Relaxed structures: P-3m1 SnSe2(0001) on Fd-3m Si(110)

10 cells of SnSe2(0001) on 6 of Si(110), with [1-100] along [1-1-2]; the film is strained by +0.1% and −1.9% in the plane and +1.7% along its normal. The learned potential PET-MAD placed the film on the substrate, for up to three pairs of terminations. DFT then relaxed up to 6 Å on each side of the interface, with the rest of the substrate held and the rest of the film rigid, and the same atoms of each slab alone.

The interface (12 H, 80 Se, 144 Si and 40 Sn atoms), relaxed in r2SCAN+rVV10:
276
Lattice="3.8403 5.431 0 -15.3612 10.862 0 0 0 60.48" pbc="T T F"
H 0.008 2.223 7.021
H -5.749 4.58 7.021
H -1.909 4.58 7.021
H 1.932 4.58 7.021
H -7.672 7.654 7.021
H -3.832 7.654 7.021
H 0.008 7.654 7.021
H -13.43 10.011 7.021
H -9.589 10.011 7.021
H -5.749 10.011 7.021
H -11.513 13.085 7.021
H -7.672 13.085 7.021
Si 0.008 1.355 8.238
Si -5.753 5.451 8.236
Si -1.913 5.451 8.236
Si 1.927 5.451 8.236
Si -7.672 6.786 8.238
Si -3.832 6.786 8.238
Si 0.008 6.786 8.238
Si -13.434 10.882 8.236
Si -9.593 10.882 8.236
Si -5.753 10.882 8.236
Si -11.513 12.217 8.238
Si -7.672 12.217 8.238
Si -3.834 2.723 10.137
Si 0.006 2.723 10.137
Si -5.754 4.077 10.136
Si -1.914 4.077 10.136
Si 1.927 4.077 10.136
Si -11.515 8.154 10.137
Si -7.675 8.154 10.137
Si -3.834 8.154 10.137
Si -13.434 9.508 10.136
Si -9.594 9.508 10.136
Si -5.754 9.508 10.136
Si -11.515 13.585 10.137
Si 0.004 1.359 12.049
Si -7.677 6.79 12.049
Si -3.836 6.79 12.049
Si 0.004 6.79 12.049
Si -11.517 12.221 12.049
Si -7.677 12.221 12.049
Si -5.758 5.435 12.051
Si -1.918 5.435 12.051
Si 1.922 5.435 12.051
Si -13.439 10.866 12.051
Si -9.598 10.866 12.051
Si -5.758 10.866 12.051
Si -3.84 2.716 13.964
Si 0 2.716 13.964
Si -5.76 4.073 13.964
Si -1.92 4.073 13.964
Si 1.92 4.073 13.964
Si -11.521 8.147 13.964
Si -7.681 8.146 13.964
Si -3.84 8.146 13.964
Si -13.441 9.504 13.964
Si -9.601 9.504 13.964
Si -5.76 9.504 13.964
Si -11.521 13.578 13.964
Si 0 1.358 15.884
Si -5.76 5.431 15.884
Si -1.92 5.431 15.884
Si 1.92 5.431 15.884
Si -7.681 6.789 15.884
Si -3.84 6.789 15.884
Si 0 6.789 15.884
Si -13.441 10.862 15.884
Si -9.601 10.862 15.884
Si -5.76 10.862 15.884
Si -11.521 12.22 15.884
Si -7.681 12.22 15.884
Si -3.84 2.715 17.804
Si 0 2.716 17.804
Si -5.76 4.073 17.804
Si -1.92 4.073 17.804
Si 1.92 4.073 17.804
Si -11.521 8.146 17.804
Si -7.681 8.146 17.804
Si -3.84 8.146 17.804
Si -13.441 9.504 17.804
Si -9.601 9.504 17.804
Si -5.76 9.504 17.804
Si -11.521 13.578 17.804
Si 0 1.358 19.724
Si -5.76 5.431 19.724
Si -1.92 5.431 19.724
Si 1.92 5.431 19.724
Si -7.681 6.789 19.724
Si -3.84 6.789 19.724
Si 0 6.789 19.724
Si -13.441 10.862 19.724
Si -9.601 10.862 19.724
Si -5.76 10.862 19.724
Si -11.521 12.22 19.724
Si -7.681 12.22 19.724
Si -3.84 2.715 21.645
Si 0 2.716 21.645
Si -5.76 4.073 21.645
Si -1.92 4.073 21.645
Si 1.92 4.073 21.645
Si -11.521 8.146 21.645
Si -7.681 8.146 21.645
Si -3.84 8.146 21.645
Si -13.441 9.504 21.645
Si -9.601 9.504 21.645
Si -5.76 9.504 21.645
Si -11.521 13.578 21.645
Si 0 1.358 23.565
Si -5.76 5.431 23.565
Si -1.92 5.431 23.565
Si 1.92 5.431 23.565
Si -7.681 6.789 23.565
Si -3.84 6.789 23.565
Si 0 6.789 23.565
Si -13.441 10.862 23.565
Si -9.601 10.862 23.565
Si -5.76 10.862 23.565
Si -11.521 12.22 23.565
Si -7.681 12.22 23.565
Si -9.57 9.483 25.418
Si -11.545 13.621 25.399
Si 0.011 2.708 25.498
Si -1.929 4.034 25.489
Si -5.788 4.095 25.549
Si 1.914 4.082 25.458
Si -3.832 8.127 25.503
Si -0.018 8.117 25.544
Si -11.507 8.168 25.482
Si -7.64 8.179 25.508
Si -5.719 9.538 25.5
Si -9.602 14.923 25.483
Si -9.6 10.967 27.186
Si -11.561 12.201 27.21
Si 0.055 1.327 27.416
Si -1.901 5.357 27.427
Si 2.018 5.367 27.403
Si 0.049 6.648 27.43
Si -3.842 6.689 27.376
Si -13.427 10.82 27.419
Si -5.705 10.989 27.373
Si -7.658 12.256 27.409
Si -5.857 5.527 27.48
Si -7.707 7.005 27.557
Si -2.009 9.33 29.147
Si -3.857 2.735 29.177
Si -3.965 8.062 29.223
Si -5.682 9.604 29.231
Si -9.808 9.849 29.165
Si -11.446 13.362 29.185
Si 0.096 2.75 29.279
Si -1.876 3.951 29.315
Si 2.043 4.013 29.327
Si -11.465 8.232 29.308
Si -9.638 14.784 29.282
Si -7.791 8.639 29.396
Se -10.687 11.55 30.601
Se 1.977 5.685 30.903
Se -4.389 6.806 31.077
Se -4.849 10.655 31.078
Se -1.091 8.633 31.196
Se -1.665 5.074 31.284
Se 0.9 2.154 31.37
Se -7.17 12.947 31.452
Se -10.176 15.305 31.454
Se -7.682 8.104 31.631
Sn 0.496 4.418 32.869
Sn -5.412 8.727 32.898
Sn -8.711 10.774 32.94
Sn -11.785 13.027 33.136
Sn -2.772 2.786 33.223
Sn -12.214 9.152 33.275
Sn -6.001 5.061 33.394
Sn -2.471 6.7 33.51
Sn 0.068 0.645 33.625
Sn -9.052 7.08 33.866
Se 2.552 4.102 34.704
Se -6.626 10.482 34.682
Se -9.582 12.787 34.681
Se -3.767 4.715 34.826
Se -0.149 6.295 34.768
Se -0.638 2.817 34.894
Se -3.539 8.721 34.891
Se -10.082 9.22 34.893
Se -12.976 11.192 34.859
Se -6.709 7.096 35.003
Se 1.442 2.423 37.867
Se -1.63 4.595 37.867
Se 1.826 6.224 37.867
Se -4.703 6.767 37.867
Se -1.246 8.397 37.867
Se -7.775 8.94 37.867
Se -4.319 10.569 37.867
Se -10.847 11.112 37.867
Se -7.391 12.742 37.867
Se -10.463 14.914 37.867
Sn 0.159 0.61 39.456
Sn -2.913 2.783 39.456
Sn 0.543 4.412 39.456
Sn -5.985 4.955 39.456
Sn -2.529 6.584 39.456
Sn -9.057 7.127 39.456
Sn -5.601 8.757 39.456
Sn -12.13 9.3 39.456
Sn -8.674 10.929 39.456
Sn -11.746 13.102 39.456
Se -0.737 2.601 41.044
Se 2.719 4.23 41.044
Se -3.809 4.773 41.044
Se -0.353 6.402 41.044
Se -6.882 6.945 41.044
Se -3.425 8.575 41.044
Se -9.954 9.118 41.044
Se -6.498 10.747 41.044
Se -13.026 11.29 41.044
Se -9.57 12.919 41.044
Se 1.442 2.423 44.191
Se -1.63 4.595 44.191
Se 1.826 6.224 44.191
Se -4.703 6.767 44.191
Se -1.246 8.397 44.191
Se -7.775 8.94 44.191
Se -4.319 10.569 44.191
Se -10.847 11.112 44.191
Se -7.391 12.742 44.191
Se -10.463 14.914 44.191
Sn 0.159 0.61 45.781
Sn -2.913 2.783 45.781
Sn 0.543 4.412 45.781
Sn -5.985 4.955 45.781
Sn -2.529 6.584 45.781
Sn -9.057 7.127 45.781
Sn -5.601 8.757 45.781
Sn -12.13 9.3 45.781
Sn -8.674 10.929 45.781
Sn -11.746 13.102 45.781
Se -0.737 2.601 47.369
Se 2.719 4.23 47.369
Se -3.809 4.773 47.369
Se -0.353 6.402 47.369
Se -6.882 6.945 47.369
Se -3.425 8.575 47.369
Se -9.954 9.118 47.369
Se -6.498 10.747 47.369
Se -13.026 11.29 47.369
Se -9.57 12.919 47.369
Se 1.45 2.429 50.418
Se -1.622 4.601 50.418
Se 1.834 6.23 50.418
Se -4.694 6.773 50.418
Se -1.238 8.403 50.418
Se -7.767 8.946 50.418
Se -4.31 10.575 50.418
Se -10.839 11.118 50.418
Se -7.383 12.747 50.418
Se -10.455 14.92 50.418
Sn 0.169 0.617 52.004
Sn -2.903 2.789 52.004
Sn 0.554 4.418 52.004
Sn -5.975 4.961 52.004
Sn -2.519 6.591 52.004
Sn -9.047 7.134 52.004
Sn -5.591 8.763 52.004
Sn -12.119 9.306 52.004
Sn -8.663 10.935 52.004
Sn -11.735 13.108 52.004
Se -0.728 2.608 53.581
Se 2.728 4.238 53.581
Se -3.8 4.781 53.581
Se -0.344 6.41 53.581
Se -6.873 6.953 53.581
Se -3.416 8.582 53.581
Se -9.945 9.126 53.581
Se -6.488 10.755 53.581
Se -13.017 11.298 53.581
Se -9.561 12.927 53.581

The strained slab of P-3m1 SnSe2(0001) alone (80 Se and 40 Sn atoms), relaxed in r2SCAN+rVV10:
120
Lattice="3.8403 5.431 0 -15.3612 10.862 0 0 0 35.84" pbc="T T F"
Se 1.48 2.544 6.957
Se -1.592 4.716 6.957
Se 1.864 6.346 6.957
Se -4.665 6.889 6.957
Se -1.208 8.518 6.957
Se -7.737 9.061 6.957
Se -4.281 10.69 6.957
Se -10.809 11.233 6.957
Se -7.353 12.863 6.957
Se -10.425 15.035 6.957
Sn 0.201 0.733 8.535
Sn -2.871 2.905 8.535
Sn 0.586 4.535 8.535
Sn -5.943 5.078 8.535
Sn -2.487 6.707 8.535
Sn -9.015 7.25 8.535
Sn -5.559 8.879 8.535
Sn -12.087 9.422 8.535
Sn -8.631 11.052 8.535
Sn -11.704 13.224 8.535
Se -0.697 2.721 10.12
Se 2.76 4.351 10.12
Se -3.769 4.894 10.12
Se -0.313 6.523 10.12
Se -6.841 7.066 10.12
Se -3.385 8.695 10.12
Se -9.913 9.238 10.12
Se -6.457 10.868 10.12
Se -12.986 11.411 10.12
Se -9.529 13.04 10.12
Se 1.475 2.535 13.169
Se -1.597 4.708 13.169
Se 1.859 6.337 13.169
Se -4.67 6.88 13.169
Se -1.213 8.509 13.169
Se -7.742 9.053 13.169
Se -4.285 10.682 13.169
Se -10.814 11.225 13.169
Se -7.358 12.854 13.169
Se -10.43 15.027 13.169
Sn 0.192 0.723 14.758
Sn -2.88 2.896 14.758
Sn 0.576 4.525 14.758
Sn -5.952 5.068 14.758
Sn -2.496 6.697 14.758
Sn -9.024 7.24 14.758
Sn -5.568 8.87 14.758
Sn -12.097 9.413 14.758
Sn -8.64 11.042 14.758
Sn -11.713 13.214 14.758
Se -0.704 2.713 16.346
Se 2.752 4.343 16.346
Se -3.776 4.886 16.346
Se -0.32 6.515 16.346
Se -6.849 7.058 16.346
Se -3.392 8.688 16.346
Se -9.921 9.231 16.346
Se -6.465 10.86 16.346
Se -12.993 11.403 16.346
Se -9.537 13.032 16.346
Se 1.475 2.535 19.493
Se -1.597 4.708 19.493
Se 1.859 6.337 19.493
Se -4.67 6.88 19.493
Se -1.213 8.509 19.493
Se -7.742 9.053 19.493
Se -4.285 10.682 19.493
Se -10.814 11.225 19.493
Se -7.358 12.854 19.493
Se -10.43 15.027 19.493
Sn 0.192 0.723 21.083
Sn -2.88 2.896 21.083
Sn 0.576 4.525 21.083
Sn -5.952 5.068 21.083
Sn -2.496 6.697 21.083
Sn -9.024 7.24 21.083
Sn -5.568 8.87 21.083
Sn -12.097 9.413 21.083
Sn -8.64 11.042 21.083
Sn -11.713 13.214 21.083
Se -0.704 2.713 22.671
Se 2.752 4.343 22.671
Se -3.776 4.886 22.671
Se -0.32 6.515 22.671
Se -6.849 7.058 22.671
Se -3.392 8.688 22.671
Se -9.921 9.231 22.671
Se -6.465 10.86 22.671
Se -12.993 11.403 22.671
Se -9.537 13.032 22.671
Se 1.483 2.541 25.72
Se -1.589 4.714 25.72
Se 1.867 6.343 25.72
Se -4.661 6.886 25.72
Se -1.205 8.515 25.72
Se -7.734 9.059 25.72
Se -4.277 10.688 25.72
Se -10.806 11.231 25.72
Se -7.35 12.86 25.72
Se -10.422 15.033 25.72
Sn 0.203 0.729 27.305
Sn -2.87 2.902 27.305
Sn 0.587 4.531 27.305
Sn -5.942 5.074 27.305
Sn -2.486 6.703 27.305
Sn -9.014 7.247 27.305
Sn -5.558 8.876 27.305
Sn -12.086 9.419 27.305
Sn -8.63 11.048 27.305
Sn -11.702 13.221 27.305
Se -0.695 2.721 28.883
Se 2.761 4.351 28.883
Se -3.767 4.894 28.883
Se -0.311 6.523 28.883
Se -6.839 7.066 28.883
Se -3.383 8.695 28.883
Se -9.912 9.238 28.883
Se -6.455 10.868 28.883
Se -12.984 11.411 28.883
Se -9.528 13.04 28.883
